Relaxed structures: Ra2LuMoO6

One point defect at a time was put into Ra2LuMoO6: Lu vacancy; Lu-on-Ra antisite. The perfect cell has 40 atoms. Its lattice was held, and the atoms relaxed.

Ra2LuMoO6 (Fm-3m), relaxed in PBEsol (our DFT code):
{"group": "Fm-3m", "cell": {"a": 8.349}, "sites": [["Lu", "4a", 0, 0, 0], ["Mo", "4b", 0, 0, 0.5], ["O", "24e", 0, 0, 0.2639], ["Ra", "8c", 0.25, 0.25, 0.25]]}

Ra2LuMoO6 (Fm-3m), relaxed in SOGGA (VASP):
{"group": "Fm-3m", "cell": {"a": 8.337}, "sites": [["Lu", "4a", 0, 0, 0], ["Mo", "4b", 0, 0, 0.5], ["O", "24e", 0, 0, 0.264], ["Ra", "8c", 0.25, 0.25, 0.25]]}

Ra2LuMoO6 (Fm-3m), relaxed in r2SCAN+SOC (our DFT code):
{"group": "Fm-3m", "cell": {"a": 8.402}, "sites": [["Lu", "4a", 0, 0, 0], ["Mo", "4b", 0, 0, 0.5], ["O", "24e", 0, 0, 0.2641], ["Ra", "8c", 0.25, 0.25, 0.25]]}

A neutral Lu vacancy in Ra2LuMoO6 (Fm-3m), 40-atom cell, relaxed in r2SCAN (our DFT code):
{"group": "Pm-3m", "cell": {"a": 8.405}, "sites": [["Lu", "3c", 0, 0.5, 0.5], ["Mo", "1b", 0.5, 0.5, 0.5], ["Mo", "3d", 0, 0, 0.5], ["O", "6e", 0, 0, 0.2797], ["O", "6f", 0.2669, 0.5, 0.5], ["O", "12h", 0, 0.2365, 0.5], ["Ra", "8g", 0.2402, 0.2402, 0.2402]]}

A neutral Lu vacancy in Ra2LuMoO6 (Fm-3m), 40-atom cell, relaxed in PBEsol (our DFT code):
{"group": "Pm-3m", "cell": {"a": 8.349}, "sites": [["Lu", "3c", 0, 0.5, 0.5], ["Mo", "1b", 0.5, 0.5, 0.5], ["Mo", "3d", 0, 0, 0.5], ["O", "6e", 0, 0, 0.2777], ["O", "6f", 0.2661, 0.5, 0.5], ["O", "12h", 0, 0.2367, 0.5], ["Ra", "8g", 0.2399, 0.2399, 0.2399]]}

A neutral Lu vacancy in Ra2LuMoO6 (Fm-3m), 40-atom cell, relaxed in SOGGA (VASP):
{"group": "Pm-3m", "cell": {"a": 8.337}, "sites": [["Lu", "3c", 0, 0.5, 0.5], ["Mo", "1b", 0.5, 0.5, 0.5], ["Mo", "3d", 0, 0, 0.5], ["O", "6e", 0, 0, 0.2773], ["O", "6f", 0.2661, 0.5, 0.5], ["O", "12h", 0, 0.2365, 0.5], ["Ra", "8g", 0.2399, 0.2399, 0.2399]]}

A neutral Lu vacancy in Ra2LuMoO6 (Fm-3m), 40-atom cell, relaxed in r2SCAN+SOC (our DFT code):
{"group": "Pm-3m", "cell": {"a": 8.402}, "sites": [["Lu", "3c", 0, 0.5, 0.5], ["Mo", "1b", 0.5, 0.5, 0.5], ["Mo", "3d", 0, 0, 0.5], ["O", "6e", 0, 0, 0.2796], ["O", "6f", 0.2667, 0.5, 0.5], ["O", "12h", 0, 0.2365, 0.5], ["Ra", "8g", 0.2402, 0.2402, 0.2402]]}

A neutral Lu-on-Ra antisite in Ra2LuMoO6 (Fm-3m), 40-atom cell, relaxed in r2SCAN (our DFT code):
{"group": "P-43m", "cell": {"a": 8.405}, "sites": [["Lu", "1a", 0, 0, 0], ["Lu", "4e", 0.2487, 0.2487, 0.7513], ["Mo", "4e", 0.2462, 0.2462, 0.2462], ["O", "12i", 0.0107, 0.2382, 0.2382], ["O", "12i", 0.2466, 0.2466, 0.4846], ["Ra", "1b", 0.5, 0.5, 0.5], ["Ra", "3c", 0, 0.5, 0.5], ["Ra", "3d", 0, 0, 0.5]]}

A neutral Lu-on-Ra antisite in Ra2LuMoO6 (Fm-3m), 40-atom cell, relaxed in PBEsol (our DFT code):
{"group": "P-43m", "cell": {"a": 8.349}, "sites": [["Lu", "1a", 0, 0, 0], ["Lu", "4e", 0.249, 0.249, 0.751], ["Mo", "4e", 0.2465, 0.2465, 0.2465], ["O", "12i", 0.0109, 0.2387, 0.2387], ["O", "12i", 0.247, 0.247, 0.4846], ["Ra", "1b", 0.5, 0.5, 0.5], ["Ra", "3c", 0, 0.5, 0.5], ["Ra", "3d", 0, 0, 0.5]]}

A neutral Lu-on-Ra antisite in Ra2LuMoO6 (Fm-3m), 40-atom cell, relaxed in SOGGA (VASP):
{"group": "P-43m", "cell": {"a": 8.337}, "sites": [["Lu", "1a", 0, 0, 0], ["Lu", "4e", 0.249, 0.249, 0.751], ["Mo", "4e", 0.2468, 0.2468, 0.2468], ["O", "12i", 0.011, 0.2391, 0.2391], ["O", "12i", 0.2471, 0.2471, 0.485], ["Ra", "1b", 0.5, 0.5, 0.5], ["Ra", "3c", 0, 0.5, 0.5], ["Ra", "3d", 0, 0, 0.5]]}

A neutral Lu-on-Ra antisite in Ra2LuMoO6 (Fm-3m), 40-atom cell, relaxed in r2SCAN+SOC (our DFT code):
{"group": "P-43m", "cell": {"a": 8.402}, "sites": [["Lu", "1a", 0, 0, 0], ["Lu", "4e", 0.2488, 0.2488, 0.7512], ["Mo", "4e", 0.2462, 0.2462, 0.2462], ["O", "12i", 0.0107, 0.2382, 0.2382], ["O", "12i", 0.2467, 0.2467, 0.4846], ["Ra", "1b", 0.5, 0.5, 0.5], ["Ra", "3c", 0, 0.5, 0.5], ["Ra", "3d", 0, 0, 0.5]]}
